Relaxed surfaces of SrSn2Mn2Al2Co2 (P4mm)

Miller indices refer to the conventional cell with roughly a = 4.2 Å, c = 9.4 Å. A slab's termination, or an adsorbate's site, needn't be the most stable one. Unless it was free, the lattice is the bulk crystal's, which may come from another functional.

A (001) slab (8 Al, 8 Co, 8 Mn, 8 Sn and 4 Sr atoms, net moment 6.8 μB), relaxed in r2SCAN with the first 20 atoms held:
36
Lattice="4.3066 0 0 0 8.5958 0 0 0 33.3562" pbc="T T F"
Al 2.153 2.149 12.501
Al 2.153 6.447 12.501
Al 0 0 12.634
Al 0 4.298 12.634
Co 2.153 0 13.702
Co 0 2.149 13.746
Co 2.153 4.298 13.702
Co 0 6.447 13.746
Sn 2.153 2.149 15.21
Sn 2.153 6.447 15.21
Sr 0 0 16.678
Sr 0 4.298 16.678
Sn 2.153 2.149 18.238
Sn 2.153 6.447 18.238
Mn 2.153 0 19.924
Mn 0 2.149 19.872
Mn 2.153 4.298 19.924
Mn 0 6.447 19.872
Al 2.153 2.149 21.479
Al 2.153 6.447 21.479
Sr 0 0 8.242
Sn 2.153 2.312 9.205
Sn 2.153 6.284 9.205
Mn 2.153 0 10.929
Mn 0 2.173 10.906
Mn 0 6.423 10.906
Mn 2.153 4.298 10.997
Al 0 0 21.553
Al 0 4.298 21.622
Co 2.153 0 22.555
Co 0 2.118 22.713
Co 2.153 4.298 22.703
Co 0 6.478 22.713
Sn 2.153 1.923 24.256
Sn 2.153 6.672 24.256
Sr 0 4.298 25.095

A (001) slab (4 Al, 4 Co, 4 Mn, 4 Sn and 2 Sr atoms, net moment 3 μB), relaxed in r2SCAN with the first 8 atoms held:
18
Lattice="4.3066 0 0 0 4.2979 0 0 0 31.7964" pbc="T T F"
Co 2.153 0 12.142
Co 0 2.149 12.186
Sn 2.153 2.149 13.65
Sr 0 0 15.118
Sn 2.153 2.149 16.678
Mn 0 2.149 18.312
Mn 2.153 0 18.364
Al 2.153 2.149 19.919
Sn 2.153 2.149 7.657
Mn 0 2.149 9.345
Mn 2.153 0 9.383
Al 2.153 2.149 10.909
Al 0 0 11.081
Al 0 0 20.012
Co 2.153 0 21.073
Co 0 2.149 21.117
Sn 2.153 2.149 22.676
Sr 0 0 23.664
